Relaxed structures: Os3Ni on amorphous Al2O3

The learned potential PET-MAD made the oxide and the electrode by melting and quenching. DFT then relaxed the atoms toward forces of 0.1 eV/Å.

A periodic stack of oxide and electrode (Al58Ni23O87Os68), relaxed in r2SCAN:
236
Lattice="10.5 0 0 0 10.5 0 0 0 28.0734" pbc="T T T"
O 8.888 2.346 0.144
O 8.889 5.735 0.06
Al 1.589 3.007 0.198
O 0.689 6.71 0.161
O 3.385 2.609 0.447
O 8.7 8.272 0.45
O 4.28 10.229 0.444
Al 8.363 10.099 0.491
O 6.368 6.577 0.642
Al 4.641 1.36 0.662
O 0.22 4.069 0.728
O 1.723 9.414 0.99
O 1.101 1.52 1.239
Al 4.973 5.616 1.168
Al 10.307 5.627 1.431
O 3.33 6.217 1.41
Al 7.272 7.822 1.424
O 6.799 9.444 1.519
Al 8.822 2.345 1.92
O 8.398 0.634 1.98
O 5.623 1.495 2.117
O 7.537 3.486 2.443
O 5.503 4.945 2.693
O 0.904 6.308 2.689
Al 1.919 9.562 2.711
Al 6.736 0.165 2.797
O 9.158 5.565 2.856
Al 0.955 1.407 3.002
Al 2.583 6.483 2.993
O 7.176 7.101 3.019
O 10.105 2.624 3.101
Al 7.405 5.221 3.079
O 2.642 0.549 3.349
Al 6.156 2.698 3.313
O 0.305 10.191 3.281
O 2.616 8.175 3.619
O 2.974 5.201 4.108
Al 10.267 6.302 4.063
O 5.916 9.547 4.08
O 7.084 1.397 4.159
Al 4.772 4.962 4.426
Al 6.336 7.827 4.357
O 4.978 3.182 4.532
Al 10.454 3.225 4.743
O 1.308 2.117 4.752
O 7.102 4.907 4.768
O 5.051 6.721 4.777
O 10.24 7.835 4.826
Al 10.404 9.556 4.883
Al 2.489 0.888 5.125
O 0.419 4.929 5.053
Al 2.615 8.426 5.446
O 1.584 9.847 5.602
O 9.037 2.86 5.68
Al 5.234 10.108 5.666
O 9.056 10.398 5.702
O 4.136 0.997 5.786
Al 7.847 1.428 5.76
Al 2.124 5.157 5.786
O 7.29 7.96 5.807
Al 7.846 4.134 6.119
O 4.221 8.743 6.125
O 2.563 6.854 6.194
O 4.3 4.859 6.289
Al 4.913 2.907 6.358
Al 4.394 6.778 6.489
O 6.691 0.105 6.587
O 6.749 2.797 6.551
Al 7.995 9.367 6.697
O 8.243 5.43 7.204
Al 7.337 6.916 7.321
Ni 3.201 1.409 7.635
Ni 3.002 3.93 7.583
O 5.629 6.818 7.731
O 8.284 8.253 7.972
Ni 6.221 0.757 8.554
Ni 7.267 3.072 8.723
Os 1.106 0.485 8.835
Os 10.251 2.733 8.935
Os 1.025 4.896 9.045
Os 4.783 2.766 9.105
Os 9.025 5.188 9.228
Ni 0.08 7.347 9.417
Os 2.231 2.644 9.466
Os 8.539 0.978 9.552
Ni 3.766 4.933 9.63
Os 3.723 0.365 9.896
Os 5.428 6.805 9.86
Os 8.058 7.591 9.961
Os 6.017 9.442 10.063
Ni 2.293 6.763 10.32
Os 9.728 9.502 10.268
Os 1.731 9.183 10.404
Os 6.49 1.827 10.823
Os 8.659 3.245 10.803
Os 5.974 4.36 10.765
Os 0.331 1.562 11.152
Os 4.011 8.392 11.151
Ni 2.07 4.438 11.287
Ni 3.864 2.425 11.366
Os 0.042 5.992 11.397
Ni 7.959 5.679 11.489
Os 7.634 10.109 11.851
Ni 5.042 0.107 12.038
Os 4.114 5.742 11.954
Os 6.552 7.693 12.055
Os 2.499 0.463 12.251
Os 9.123 7.916 12.376
Os 10.449 3.633 12.632
Os 0.196 9.891 12.57
Os 1.835 7.792 12.661
Ni 9.027 1.555 12.94
Ni 7.683 3.765 13.026
Ni 5.146 3.468 13.089
Os 2.545 3.115 13.347
Os 6.566 1.427 13.518
Os 1.418 5.483 13.594
Os 6.228 5.703 13.72
Os 4.206 7.757 13.678
Os 9.233 5.754 13.765
Os 0.768 1.447 14.136
Os 6.08 9.501 14.074
Ni 8.728 9.87 14.177
Os 4.036 0.812 14.255
Os 3.774 5.224 14.536
Os 7.705 7.672 14.588
Os 10.429 8.032 14.65
Os 2.095 9.625 14.633
Os 9.625 3.506 14.956
Os 6.63 3.402 15.238
Os 8.377 1.397 15.398
Os 4.165 2.9 15.508
Os 2.324 7.182 15.492
Os 1.664 3.711 15.821
Os 5.455 6.811 15.916
Os 0.062 5.735 15.98
Os 4.373 9.204 15.985
Os 7.86 5.533 16.104
Os 10.495 10.229 16.067
Os 5.908 0.95 16.188
Ni 2.27 1.154 16.307
Os 8.538 8.643 16.694
Ni 10.371 2.132 16.83
Ni 3.558 5.273 17.016
Os 7.844 2.979 17.417
Os 1.997 9.139 17.41
Os 5.907 4.675 17.631
Os 8.339 0.553 17.82
Os 3.97 2.701 17.904
Os 1.605 6.659 17.892
Ni 4.16 7.614 17.931
Os 4.008 0.1 18.046
Os 9.524 6.786 18.036
Os 6.29 9.53 17.998
Os 6.844 7.079 18.066
Os 0.202 4.362 18.187
Os 0.246 0.123 18.514
Os 1.603 2.224 18.549
Ni 6.086 1.631 18.645
Os 8.221 4.892 18.912
Os 2.521 4.543 18.995
Ni 9.617 2.421 19.215
Ni 8.474 8.979 19.174
Ni 0.466 8.336 19.314
O 5.986 1.353 20.55
O 2.597 5.613 20.704
O 10.12 7.365 20.803
O 8.216 4.587 20.947
O 5.402 4.192 21.322
Al 1.055 6.437 21.277
O 8.063 9.387 21.285
Al 9.707 3.691 21.423
Al 6.857 0.109 21.458
O 6.978 6.957 21.512
Al 3.908 5.082 21.734
Al 8.64 7.779 21.661
Al 5.832 2.501 21.841
Al 6.85 5.205 21.803
O 0.401 4.933 22.083
O 5.416 9.656 22.306
O 4.324 6.718 22.437
Al 5.71 7.88 22.385
O 7.158 1.436 22.688
O 1.587 7.43 22.674
O 4.614 1.996 23.019
O 9.348 3.03 22.976
O 3.028 4.286 23.044
O 9.153 7.422 23.349
Al 4.547 0.225 23.453
O 6.615 4.789 23.468
Al 1.272 4.571 23.597
Al 2.979 6.886 23.756
Al 8.328 2.038 23.915
Al 3.122 2.601 23.909
O 2.878 0.626 23.978
O 6.436 7.614 23.954
Al 0.289 7.468 24.162
O 1.412 2.946 24.267
Al 6.003 5.959 24.542
O 1.461 6.059 24.589
O 3.305 8.494 24.602
O 0.524 9.25 24.659
Al 8.078 7.569 24.831
O 9.621 1.179 24.931
Al 2.164 9.839 24.939
O 5.406 0.278 25.014
O 4.314 6.201 25.016
O 8.05 9.332 25.243
O 7.198 2.242 25.298
O 4.042 2.98 25.432
Al 5.483 1.979 25.48
Al 0.237 2.49 25.486
Al 9.654 10.031 25.598
O 7.179 6.286 25.842
O 9.686 7.385 25.762
O 9.937 3.919 25.936
Al 4.298 7.714 25.913
Al 6.541 9.84 26.057
O 5.616 8.519 26.568
O 2.18 10.099 26.669
O 1.109 1.935 26.903
Al 3.981 3.619 27.138
Al 7.401 2.177 27.169
O 7.487 3.934 27.221
O 7.342 0.343 27.284
O 5.523 2.127 27.297
O 3.161 7.58 27.251
O 2.421 4.521 27.358
Al 6.925 5.517 27.392
O 9.93 10.186 27.38
Al 9.293 4.014 27.522
Al 9.691 7.217 27.478
O 5.09 4.889 27.64
Al 0.999 0.373 27.901
Al 2.321 6.175 27.917
Al 3.064 9.232 27.936

A periodic stack of oxide and electrode (Al58Ni23O87Os68), relaxed in r2SCAN:
236
Lattice="10.5 0 0 0 10.5 0 0 0 27.9477" pbc="T T T"
O 10.187 1.059 0.068
O 7.367 2.56 0.338
O 2.657 1.892 0.387
O 7.076 7.634 0.536
O 2.466 9.941 0.656
Al 2.432 8.052 0.776
Al 8.521 1.305 0.886
O 4.341 8.111 0.996
Al 0.584 10.073 1
O 5.347 3.746 1.159
Al 7.167 4.257 1.188
O 0.505 3.271 1.288
Al 1.64 4.754 1.35
O 2.492 6.44 1.579
Al 2.728 0.89 1.803
O 0.843 8.403 1.756
O 0.087 5.516 1.986
O 6.837 5.696 2.324
Al 7.416 7.345 2.286
O 1.131 0.595 2.483
O 8.937 0.76 2.454
O 8.179 3.726 2.521
Al 9.911 3.95 2.511
Al 4.383 3.482 2.62
O 2.843 4.327 2.739
Al 4.713 8.35 2.703
Al 0.219 7.088 2.751
O 3.965 1.73 2.866
O 8.993 7.49 3.075
O 6.42 8.614 3.055
Al 2.891 6.036 3.24
Al 10.267 1.143 3.497
O 3.919 9.662 3.578
O 4.327 6.915 3.692
O 10.285 2.895 3.903
Al 7.176 4.69 3.927
O 5.318 4.005 4.025
O 1.426 6.581 4.027
Al 4.541 0.765 4.222
O 9.139 5.275 4.499
O 6.256 0.593 4.684
Al 6.633 9.364 4.713
O 6.957 6.347 4.847
Al 8.666 6.999 4.866
O 10.242 0.362 5.065
O 7.607 3.336 5.152
Al 9.343 3.697 5.199
Al 5.304 6.787 5.277
O 8.105 8.78 5.341
Al 3.581 9.185 5.472
O 10.18 7.65 5.64
O 5.277 8.555 5.588
O 3.591 0.441 5.683
Al 4.561 3.965 5.753
Al 1.263 6.862 5.823
Al 6.934 1.88 5.946
Al 9.7 9.349 5.858
O 2.45 8.094 6.011
O 2.921 3.358 6.084
O 4.599 5.593 6.216
O 5.253 2.412 6.336
O 10.115 3.116 6.622
O 1.052 5.37 6.697
O 8.295 1.19 6.787
Al 10.161 1.255 6.797
Al 3.441 1.786 6.866
Al 1.366 3.639 7.142
O 1.484 1.696 7.226
O 10.316 10.007 7.342
Ni 9.055 3.725 8.338
Ni 0.239 5.641 8.516
Os 2.525 1.67 9.14
Ni 8.87 1.489 9.296
Ni 7.86 9.519 9.306
Os 0.015 9.684 9.259
Os 1.655 7.531 9.485
Ni 2.825 5.122 9.737
Os 4.682 3.188 9.757
Ni 5.514 5.511 9.784
Os 0.512 3.373 9.874
Os 4.12 7.474 9.861
Ni 5.477 9.469 9.903
Os 7.082 3.223 9.95
Os 9.484 7.53 10.027
Os 2.708 9.867 10.021
Os 8.763 5.1 10.247
Os 7.01 7.435 10.363
Os 6.947 0.819 10.765
Os 0.393 0.961 10.916
Os 0.668 5.648 10.905
Os 4.502 0.998 10.973
Os 2.592 2.804 11.364
Os 8.914 9.654 11.5
Os 0.862 8.881 11.647
Os 8.918 2.348 11.656
Os 4.348 4.647 11.814
Os 2.744 6.885 11.817
Ni 4.119 9.117 11.91
Os 6.896 5.169 12.009
Ni 5.208 7.004 12.142
Ni 6.577 9.001 12.341
Ni 6.198 2.753 12.368
Os 2.415 0.418 12.503
Os 8.608 7.146 12.482
Os 9.344 4.621 12.841
Os 0.637 2.621 13.039
Os 2.095 4.673 13.022
Os 7.598 0.684 13.226
Os 0.605 6.767 13.389
Os 10.33 0.118 13.495
Os 4.958 0.656 13.647
Os 2.317 8.701 13.776
Ni 3.109 2.398 13.88
Os 4.889 4.147 14.216
Os 6.62 6.904 14.171
Ni 8.96 2.473 14.342
Os 3.41 6.439 14.341
Os 8.309 8.966 14.253
Os 4.836 8.768 14.364
Os 7.354 4.438 14.541
Ni 6.537 2.187 14.901
Os 0.241 4.298 14.992
Os 9.202 6.46 15.131
Os 2.728 0.262 15.301
Os 0.17 8.664 15.288
Os 0.745 1.821 15.468
Os 2.699 4.093 15.643
Os 6.597 10.339 15.686
Os 9.226 0.309 15.873
Ni 4.395 2.07 15.952
Os 1.294 6.362 16.001
Os 3.068 8.344 16.209
Ni 4.534 5.683 16.286
Os 8.844 3.871 16.646
Os 7.12 5.98 16.609
Os 5.645 8.027 16.665
Os 8.405 8.425 16.831
Os 6.132 3.645 16.927
Ni 2.349 2.109 17.345
Os 1.088 10.413 17.305
Os 7.537 1.608 17.483
Os 1.074 4.386 17.669
Os 9.389 6.073 17.826
Os 3.866 10.455 17.842
Os 10.064 1.972 17.891
Os 0.459 8.024 17.852
Os 3.716 4.047 18.027
Os 2.68 6.617 18.245
Os 6.572 9.818 18.185
Ni 9.161 10.2 18.348
Os 5.036 1.973 18.48
Os 5.319 5.955 18.488
Ni 7.493 4.716 18.802
Ni 7.222 7.42 18.835
Os 4.713 8.288 19.028
Os 2.284 9.007 19.184
Os 9.751 3.919 19.38
Ni 0.665 6.117 19.517
Ni 9.359 7.979 19.612
Ni 3.66 5.409 20.133
Al 3.629 0.587 20.566
O 5.014 1.946 20.764
O 8.172 8.51 21.036
O 2.318 9.881 20.991
O 7.807 0.898 21.089
Al 9.102 2.201 21.321
O 10.346 3.559 21.323
O 2.595 1.983 21.418
O 10.254 0.842 21.521
O 4.886 4.584 21.455
Al 8.911 10.018 21.62
Al 6.17 0.954 21.68
O 4.928 10.153 21.666
Al 3.999 3.105 21.751
Al 7.715 7.178 22.02
Al 1 10.254 22.038
Al 1.369 3.133 22.057
O 5.886 7.285 22.162
O 2.54 4.418 22.363
O 7.571 5.371 22.384
O 10.384 8.952 22.362
Al 5.793 5.56 22.478
Al 4.939 8.699 22.638
O 8.638 2.659 23.113
O 6.351 1.54 23.306
O 8.444 10.18 23.353
O 4.236 2.966 23.602
Al 8.48 4.37 23.551
O 1.479 0.094 23.735
O 8.276 7.545 23.656
O 3.513 8.64 23.734
O 0.989 2.814 23.808
Al 3.508 4.549 23.842
Al 9.532 8.804 23.943
Al 8.009 1.215 24.146
O 5.048 5.454 24.115
O 5.886 9.086 24.115
O 9.892 5.014 24.408
Al 2.036 9.124 24.547
Al 5.367 2.065 24.716
Al 0.758 1.349 24.752
Al 0.81 4.168 24.93
Al 7.191 8.23 24.891
O 0.544 8.254 24.866
O 7.577 4.487 25.116
O 2.383 5.028 25.136
Al 4.477 9.539 25.156
O 4.306 0.804 25.345
O 9.618 0.935 25.257
O 6.899 1.226 25.618
Al 5.931 5.158 25.692
O 8.571 8.998 25.681
O 6.783 6.871 26.005
O 2.877 9.526 26.044
O 5.345 3.448 26.132
O 1.702 1.601 26.184
Al 9.067 4.736 26.178
O 10.467 3.637 26.438
Al 0.362 7.734 26.546
O 5.57 9.108 26.593
O 9.625 6.488 26.703
Al 9.314 10.358 26.691
Al 2.877 5.678 26.781
Al 6.367 0.178 26.945
Al 3.156 0.723 26.905
O 4.614 6.122 26.861
O 1.952 7.195 27.136
Al 8.014 6.781 27.298
O 10.482 9.198 27.43
Al 1.056 2.601 27.646
Al 5.427 7.615 27.577
Al 5.637 2.665 27.721
O 2.195 4.387 27.691
O 7.861 5.047 27.66
O 5.03 1.016 27.767
O 7.88 10.484 27.803

A periodic stack of oxide and electrode (Al58Ni23O87Os68), relaxed in r2SCAN:
236
Lattice="10.5 0 0 0 10.5 0 0 0 28.1142" pbc="T T T"
O 8.737 8.522 0.125
O 6.473 0.239 0.429
O 1.003 0.938 0.41
O 6.173 7.642 0.539
O 8.697 2.083 0.625
Al 6.913 6.087 0.703
Al 9.854 7.323 0.836
Al 7.098 9.093 0.775
Al 3.877 6.266 1.224
Al 2.545 1.589 1.346
O 5.411 5.219 1.334
Al 10.246 1.706 1.352
Al 2.37 8.932 1.524
O 8.439 6.462 1.711
O 0.881 7.845 1.747
Al 7.561 1.13 1.84
O 3.556 2.982 1.92
Al 5.227 3.593 2.221
O 3.722 7.882 2.151
O 2.707 0.032 2.303
O 6.471 2.426 2.28
O 2.654 5.449 2.305
O 7.561 9.815 2.361
O 1.101 2.359 2.479
O 9.366 1.143 2.785
Al 1.508 6.615 2.995
O 0.013 5.754 3.29
Al 2.835 3.81 3.367
Al 8.797 6.187 3.388
O 4.626 4.294 3.786
Al 0.149 1.604 3.889
Al 4.197 8.103 3.941
Al 2.837 0.436 4.045
Al 7.579 9.208 4.015
O 2.18 7.661 4.242
O 8.748 7.752 4.205
O 6.093 8.217 4.159
O 3.287 2.114 4.341
O 8.47 4.69 4.298
O 1.158 0.351 4.675
O 1.805 4.539 4.706
Al 10.426 4.655 4.731
O 3.963 9.742 4.666
O 10.38 2.875 5.023
O 7.77 0.069 5.098
O 4.423 6.839 5.197
Al 4.783 5.155 5.291
O 6.214 2.657 5.527
Al 7.461 4.029 5.625
Al 4.436 2.444 5.671
O 6.43 5.488 5.848
Al 6.107 7.376 5.79
Al 9.301 7.468 5.949
O 10.072 5.878 6.025
Al 1.789 7.717 5.972
O 0.168 8.549 6.11
Al 7.346 1.361 6.194
O 3.893 4.022 6.329
Al 0.874 10.169 6.368
Al 2.212 4.603 6.486
O 7.695 7.925 6.494
Al 4.108 9.841 6.537
O 8.421 2.811 6.591
O 4.165 1.074 6.679
O 2.426 9.261 6.676
Al 10.204 2.583 6.832
O 2.313 6.309 6.822
O 5.418 8.693 6.914
O 0.174 0.969 7.214
O 0.942 3.75 7.33
O 6.88 0.457 7.602
Al 7.138 9.201 7.643
Ni 10.273 5.739 8.163
Ni 3.223 6.597 8.495
Ni 3.91 1.167 8.606
Ni 9.871 8.281 8.978
Ni 5.2 8.579 9.034
Ni 8.126 6.508 9.073
Ni 3.024 9.493 9.142
Ni 1.27 3.755 9.357
Os 6.103 0.506 9.664
Os 1.446 1.036 9.709
Os 9.277 4.449 9.933
Os 6.772 4.466 9.927
Os 1.34 6.344 10.009
Os 7.692 8.875 10.021
Os 7.913 2.184 10.223
Os 3.759 4.901 10.236
Os 9.631 0.074 10.345
Os 6.117 6.799 10.517
Os 1.144 8.902 10.469
Os 3.614 7.447 10.69
Os 3.64 0.544 10.891
Os 5.167 2.637 10.856
Ni 9.577 7.025 10.982
Ni 10.32 2.451 11.078
Os 2.557 2.852 11.18
Os 5.435 9.236 11.405
Os 0.288 4.957 11.899
Os 8.096 5.313 12.036
Os 7.778 0.077 12.171
Os 1.077 0.403 12.189
Os 5.55 4.856 12.178
Ni 9.826 9.041 12.299
Os 1.323 7.259 12.441
Os 7.468 7.886 12.429
Os 7.184 2.719 12.562
Os 2.982 5.201 12.721
Os 3.034 9.162 12.709
Ni 5.419 0.816 12.767
Ni 4.887 7.274 12.916
Os 1.268 2.953 13.271
Ni 3.146 1.127 13.458
Os 9.583 1.459 13.528
Os 4.598 3.037 13.597
Os 9.619 6.837 13.616
Ni 9.38 3.92 13.745
Ni 0.847 8.987 14.239
Os 6.074 9.284 14.2
Os 6.889 6.566 14.396
Os 8.701 9.502 14.452
Os 7.252 1.119 14.581
Os 6.913 4.032 14.634
Os 1.046 5.204 14.643
Os 4.681 5.412 14.625
Os 2.824 7.154 14.602
Os 1.164 0.921 14.897
Os 3.148 9.639 15.268
Os 2.692 2.953 15.399
Os 4.897 0.964 15.593
Os 8.854 5.334 15.813
Os 10.491 3.115 15.956
Os 0.029 7.388 15.971
Ni 7.98 7.746 16.104
Os 9.312 0.827 16.168
Os 5.19 7.621 16.166
Os 5.064 3.422 16.269
Os 3.163 5.28 16.72
Os 6.88 9.987 16.69
Os 7.89 3.043 16.781
Os 0.843 9.65 16.82
Os 2.654 0.943 17.105
Os 6.545 5.625 17.148
Os 2.697 7.784 17.192
Os 0.634 5.316 17.299
Os 4.453 9.712 17.532
Os 9.086 9.151 17.837
Os 5.848 1.603 17.918
Os 2.096 3.302 18.05
Os 8.828 6.546 18.137
Ni 6.695 8.001 18.198
Os 0.476 1.194 18.387
Ni 4.632 6.714 18.449
Os 8.221 1.128 18.529
Os 9.816 3.435 18.499
Os 4.593 4.193 18.616
Ni 0.627 7.688 18.555
Os 2.275 9.702 18.914
Ni 7.155 3.493 19.061
Os 2.379 5.715 19.123
Ni 3.833 1.529 19.176
Ni 6.766 5.922 19.503
Os 10.274 5.474 19.762
Al 8.899 9.505 20.254
O 9.019 0.715 20.65
O 2.546 9.506 21.007
Al 8.057 2.116 21.086
O 10.444 9.005 21.07
O 6.887 3.591 21.18
O 2.997 6.444 21.188
O 4.331 1.194 21.311
O 6.845 6.08 21.441
O 5.2 8.745 21.473
Al 1.035 10.299 21.541
Al 3.451 8.117 21.598
O 1.258 1.653 21.691
O 9.647 6.001 21.692
O 8.128 8.534 21.704
O 6.697 1.197 21.772
Al 5.489 2.672 21.785
O 3.689 3.555 21.822
Al 8.074 4.859 21.898
Al 6.586 7.702 21.915
Al 2.955 1.967 22.032
O 9.141 3.253 22.043
Al 9.733 7.768 22.04
Al 5.473 10.465 21.965
Al 2.85 5.056 22.271
Al 0.285 2.935 22.509
O 1.129 4.551 22.73
O 1.033 10.007 23.315
O 3.217 7.991 23.372
O 0.21 7.43 23.498
O 5.52 2.846 23.598
Al 10.32 5.658 23.559
O 3.064 1.424 23.72
O 8.402 5.399 23.668
O 6.224 7.519 23.681
O 5.35 10.419 23.716
O 3.803 5.408 23.771
O 0.411 2.325 24.163
Al 1.619 8.449 24.229
Al 4.53 7.006 24.313
Al 1.575 0.782 24.458
Al 4.691 1.481 24.533
Al 4.891 4.207 24.585
Al 7.285 6.386 24.659
O 5.835 5.548 25.19
O 0.146 5.133 25.257
Al 5.725 9.546 25.253
O 2.198 9.738 25.478
O 4.083 3 25.574
O 1.934 7.207 25.632
Al 0.406 3.288 25.689
O 4.581 8.182 25.707
O 7.309 9.316 25.835
O 8.524 6.915 25.85
O 5.053 0.523 26.023
O 1.516 1.583 26.141
Al 8.789 8.706 26.423
O 10.259 9.622 26.377
O 9.371 3.519 26.547
Al 9.287 5.415 26.594
Al 3.045 8.211 26.618
Al 2.872 2.633 26.732
O 1.789 4.043 26.786
Al 1.597 5.871 26.785
Al 1.213 10.373 26.99
O 6.361 2.705 27.275
Al 5.443 1.288 27.554
Al 7.948 3.213 27.577
O 7.842 5.032 27.727
O 0.017 6.208 27.699
O 3.052 6.579 27.771
O 2.396 9.252 27.921
O 3.635 1.628 27.974

A periodic stack of oxide and electrode (Al58Ni23O87Os68), relaxed in r2SCAN:
236
Lattice="10.5 0 0 0 10.5 0 0 0 27.5892" pbc="T T T"
O 9.072 5.953 0.024
O 8.045 3.338 0.113
O 8.325 0.63 0.259
Al 5.013 5.404 0.335
O 5.414 3.633 0.644
Al 7.81 7.208 0.579
O 6.052 6.73 0.685
O 3.284 5.561 0.761
O 4.64 0.98 1.047
O 3.93 8.757 1.024
Al 2.305 7.783 1.079
Al 0.916 2.347 1.242
O 0.808 6.588 1.181
Al 3.026 10.384 1.204
O 7.211 8.786 1.442
Al 6.979 3.478 1.576
O 1.733 3.758 1.778
Al 5.496 8.307 1.82
O 1.585 9.325 1.764
Al 8.619 0.965 1.938
O 2.225 1.342 1.946
O 8.586 6.967 2.249
O 7.07 1.826 2.324
O 9.968 2.124 2.25
Al 2.301 5.349 2.384
Al 5.492 1.028 2.599
Al 10.267 6.549 2.636
O 9.357 10.062 2.586
O 6.949 4.743 2.714
O 2.78 7.046 2.697
Al 8.38 8.674 2.839
Al 2.852 2.754 3.028
O 5.516 9.837 3.025
O 5.386 7.252 3.339
O 3.497 4.422 3.398
Al 0.871 9.346 3.426
O 4.412 1.97 3.613
O 0.757 5.476 3.612
O 10.178 7.977 3.762
Al 0.025 1.767 3.889
Al 6.638 6.015 3.868
Al 3.616 7.604 4.189
O 1.549 2.565 4.251
O 2.349 8.923 4.391
O 0.534 0.192 4.508
O 7.663 8.678 4.498
Al 6.044 9.484 4.711
O 9.004 1.579 4.751
Al 4.049 4.821 5.05
O 8.055 6.127 5.125
O 6.189 0.666 5.295
O 5.687 5.402 5.272
Al 1.227 5.624 5.323
O 2.949 6.214 5.278
Al 9.113 7.661 5.304
Al 4.806 1.973 5.425
O 4.569 8.778 5.413
Al 7.589 1.874 5.806
O 6.267 3.036 5.789
Al 3.085 9.75 5.777
Al 9.907 0.368 5.945
O 3.302 0.981 5.932
O 3.641 3.362 5.918
Al 2.068 2.449 5.97
Al 7.121 4.665 6.201
O 0.161 6.795 6.16
O 1.02 4.127 6.276
O 9.798 9.103 6.264
O 8.513 3.463 6.573
O 0.494 1.687 6.735
O 8.411 0.738 6.958
O 2.053 9.252 7.142
Al 10.185 3.294 7.204
Al 0.528 8.258 7.243
Ni 0.032 5.719 8.018
Ni 8.359 6.464 8.177
Os 7.832 0.301 8.713
Os 7.585 4.091 8.997
Os 2.91 9.327 9.002
Ni 1.609 7.055 9.059
Ni -0.001 1.392 9.205
Os 5.253 9.952 9.247
Os 6.29 6.273 9.29
Os 3.932 6.83 9.258
Os 2.361 4.742 9.53
Os 7.483 8.467 9.454
Os 6.162 1.888 9.583
Os 4.811 4.097 9.637
Os 9.948 7.899 9.588
Os 3.703 1.581 9.658
Os 10.286 4.019 9.687
Os 8.659 2.199 10.65
Os 8.683 5.842 10.552
Os 9.363 10.16 10.675
Os 1.544 10.46 10.727
Os 1.489 2.526 10.811
Ni 2.635 8.046 11.108
Os 5.265 8.088 11.11
Os 0.766 5.992 11.172
Os 6.903 0.072 11.329
Os 6.645 3.611 11.547
Os 3.733 5.705 11.547
Ni 4.195 10.381 11.57
Os 3.861 3.074 11.788
Ni 7.938 8.177 11.844
Os 6.528 6.115 11.936
Os 0.229 8.464 12.002
Os 9.749 3.953 12.342
Ni 10.311 1.222 12.486
Os 1.813 4.205 12.882
Os 2.299 1.221 12.954
Os 5.507 1.588 13.047
Os 9.438 6.459 13.066
Os 7.982 2.035 13.182
Os 2.364 9.227 13.217
Ni 8.635 9.955 13.177
Ni 1.541 6.66 13.442
Os 5.907 9.48 13.375
Os 5.119 4.715 13.531
Os 4.435 7.319 13.587
Os 7.702 4.72 14.017
Ni 7.066 7.252 14.035
Os 0.774 2.469 14.5
Os 3.502 2.927 14.59
Ni 0.005 4.775 14.646
Os 0.196 8.482 14.625
Os 4.076 0.258 14.719
Ni 3.075 5.471 14.862
Os 6.868 0.687 15.139
Os 9.604 0.48 15.238
Ni 6.102 3.119 15.235
Os 2.764 8.07 15.406
Os 8.764 2.862 15.504
Os 8.139 8.948 15.487
Os 1.627 0.062 15.568
Os 5.459 6.024 15.716
Os 8.923 6.471 15.65
Os 5.593 8.527 15.794
Os 0.944 6.502 16.187
Os 1.988 3.945 16.511
Ni 3.424 1.586 16.696
Os 7.373 4.708 16.855
Os 0.301 2.085 17.029
Os 4.463 3.893 17.014
Os 10.006 4.537 17.098
Os 3.76 9.66 17.085
Ni 3.255 6.18 17.211
Os 10.143 9.197 17.159
Ni 8.097 0.228 17.285
Os 5.939 1.7 17.4
Os 7.27 7.359 17.5
Ni 1.865 8.247 17.787
Os 8.434 2.628 18.091
Ni 9.758 6.91 18.053
Os 1.771 0.347 18.224
Os 6.067 9.62 18.206
Os 5.431 5.897 18.253
Ni 2.557 2.699 18.583
Ni 4.161 7.923 18.754
Os 9.901 0.577 18.918
Ni 6.186 3.633 18.878
Os 4.143 0.715 19.053
Os 8.412 9.004 19.117
Os 7.196 0.999 19.54
O 9.837 6.004 19.72
Ni 6.318 7.635 19.789
Al 9.081 4.417 19.931
O 10.435 0.626 20.863
Al 1.462 10.177 20.897
O 3.22 0.332 20.996
Al 10.427 7.125 20.963
O 9.001 8.406 20.995
O 10.254 3.509 21.137
O 1.284 8.396 21.094
O 7.808 4.714 21.174
Al 3.843 2.045 21.308
O 7.744 2.03 21.342
Al 9.499 1.937 21.51
O 5.16 3.355 21.496
O 1.421 6.012 21.474
O 2.658 3.424 21.819
O 6.53 7.432 21.751
Al 1.122 4.336 21.901
Al 6.846 3.466 22.128
Al 2.416 7.363 22.151
Al 7.815 8.679 22.312
Al 4.046 4.404 22.409
O 3.876 6.125 22.391
Al 7.801 6.059 22.433
O 9.613 6.311 22.403
O 3.822 8.567 22.372
O 1.619 0.01 22.756
Al 5.064 7.383 22.804
Al 3.391 10.209 22.932
O 4.219 1.288 23.026
O 7.334 10.154 22.955
O 9.599 1.45 23.241
O 6.618 4.993 23.253
O 0.796 4.635 23.638
O 6.76 2.392 23.694
O 7.998 7.553 23.688
Al 7.906 1.031 23.791
Al 0.191 6.35 23.813
O 1.537 7.572 23.819
Al 0.599 0.789 23.921
O 4.467 3.921 24.065
Al 5.074 2.261 24.205
O 5.524 7.067 24.491
O 3.391 9.619 24.709
O 1.297 2.19 24.821
Al 5.556 5.243 24.803
Al 0.52 3.777 25.134
Al 7.23 7.302 25.226
Al 1.837 8.733 25.241
O 0.832 10.251 25.339
O 9.981 6.361 25.362
O 8.234 0.76 25.506
O 9.36 3.446 25.634
O 4.879 1.585 25.819
O 7.089 5.541 25.797
Al 4.364 10.311 26.026
Al 1.633 1.226 26.311
O 4.438 5.101 26.251
O 5.892 9.675 26.345
O 1.213 4.83 26.425
Al 8.461 4.707 26.544
O 7.975 8.206 26.576
Al 8.932 1.961 26.744
Al 7.546 9.979 26.71
O 1.674 7.755 26.753
Al 2.837 4.551 26.941
O 2.856 0.138 27.006
O 2.863 2.781 27.036
Al 0.307 6.415 26.95
O 0.254 1.816 27.286
Al 4.508 2.274 27.446
